Relaxed structures: F-43m InAs(100) on I-42m Cu2ZnSiTe4(001)

2 cells of InAs(100) on 1 of Cu2ZnSiTe4(001), with [001] along [100]; the film is strained by −2.2% and −2.2% in the plane and +2.8% along its normal. The learned potential PET-MAD placed the film on the substrate, for up to three pairs of terminations. DFT then relaxed up to 6 Å on each side of the interface, with the rest of the substrate held and the rest of the film rigid, and the same atoms of each slab alone.

The strained slab of F-43m InAs(100) alone (16 As and 16 In atoms), relaxed in r2SCAN+rVV10:
32
Lattice="5.952 0 0 0 5.952 0 0 0 35.84" pbc="T T F"
In 2.975 5.946 6.653
As 4.725 1.744 6.883
As 1.225 4.196 6.883
In 2.974 2.97 8.534
In 5.95 5.945 8.535
As 1.493 1.475 10.107
As 4.458 4.461 10.108
In 5.951 2.967 11.661
In 2.975 5.943 11.661
As 4.463 1.479 13.225
As 1.487 4.455 13.225
In 2.975 2.967 14.79
In 5.951 5.943 14.79
As 1.487 1.479 16.354
As 4.463 4.455 16.354
In 5.951 2.967 17.918
In 2.975 5.943 17.918
As 4.463 1.479 19.482
As 1.487 4.455 19.482
In 2.975 2.967 21.046
In 5.951 5.943 21.046
As 1.487 1.479 22.61
As 4.463 4.455 22.61
In 5.951 2.967 24.174
In 2.975 5.943 24.174
As 4.473 1.486 25.729
As 1.48 4.448 25.729
In 2.973 2.965 27.309
In 5.945 5.937 27.311
As 1.763 1.201 28.948
As 4.19 4.722 28.951
In 0.005 2.964 29.111

The interface (16 As, 8 Cu, 16 In, 4 Si, 16 Te and 4 Zn atoms), relaxed in r2SCAN+rVV10:
64
Lattice="5.952 0 0 0 5.952 0 0 0 61.44" pbc="T T F"
Cu 2.96 0.035 6.582
Te 4.754 1.608 6.719
Te 1.218 4.357 6.719
Zn 2.974 2.969 8.22
Si 5.948 5.951 8.293
Te 1.46 1.437 9.82
Te 4.487 4.514 9.818
Cu 2.976 0 11.248
Cu 0 2.976 11.248
Te 4.416 1.536 12.673
Te 1.536 4.416 12.673
Zn 0 0 14.209
Si 2.976 2.976 14.209
Te 1.536 1.536 15.745
Te 4.416 4.416 15.745
Cu 2.976 0 17.17
Cu 0 2.976 17.17
Te 4.512 1.44 18.596
Te 1.44 4.512 18.596
Si 0 0 20.132
Zn 2.976 2.976 20.132
Te 1.44 1.44 21.668
Te 4.512 4.512 21.668
Cu 2.976 0 23.093
Cu 0 2.976 23.093
Te 4.419 1.554 24.489
Te 1.479 4.452 24.548
Si 2.96 2.973 26.022
Zn 5.882 0.101 26.134
Te 1.838 1.288 27.516
Te 4.585 4.178 27.633
Cu 1.346 2.693 29.54
As 3.057 4.324 29.835
In 1.845 0.586 31.041
In 5.247 3.099 31.093
As 0.523 4.888 32.633
As 3.537 1.848 32.657
In 5.022 0.395 34.231
In 2.065 3.412 34.177
As 0.567 1.901 35.769
As 3.543 4.877 35.769
In 2.055 0.412 37.333
In 5.031 3.389 37.333
As 3.543 1.901 38.897
As 0.567 4.877 38.897
In 5.031 0.412 40.461
In 2.055 3.389 40.461
As 0.567 1.901 42.025
As 3.543 4.877 42.025
In 2.055 0.412 43.589
In 5.031 3.389 43.589
As 3.543 1.901 45.153
As 0.567 4.877 45.153
In 5.031 0.412 46.717
In 2.055 3.389 46.717
As 0.567 1.901 48.281
As 3.543 4.877 48.281
In 2.066 0.391 49.838
In 5.013 3.401 49.836
As 3.54 1.899 51.424
As 0.564 4.871 51.427
In 5.368 0.748 52.923
In 1.718 3.048 52.926
As 0.563 1.899 54.861

The strained slab of F-43m InAs(100) alone (16 As and 16 In atoms), relaxed in r2SCAN+rVV10:
32
Lattice="5.952 0 0 0 5.952 0 0 0 40.32" pbc="T T F"
As 3.551 4.879 7.321
In 4.705 3.737 9.249
In 2.411 0.078 9.252
As 3.558 1.908 10.767
As 0.58 4.884 10.767
In 5.054 0.429 12.346
In 2.058 3.385 12.345
As 0.582 1.905 13.903
As 3.558 4.881 13.903
In 2.07 0.417 15.467
In 5.046 3.393 15.467
As 3.558 1.905 17.031
As 0.582 4.881 17.031
In 5.046 0.417 18.595
In 2.07 3.393 18.595
As 0.582 1.905 20.159
As 3.558 4.881 20.159
In 2.07 0.417 21.724
In 5.046 3.393 21.724
As 3.558 1.905 23.288
As 0.582 4.881 23.288
In 5.046 0.417 24.852
In 2.07 3.393 24.852
As 0.582 1.905 26.416
As 3.558 4.881 26.416
In 2.08 0.396 27.972
In 5.028 3.405 27.97
As 3.555 1.904 29.558
As 0.579 4.876 29.561
In 5.383 0.753 31.057
In 1.733 3.053 31.061
As 0.578 1.903 32.995
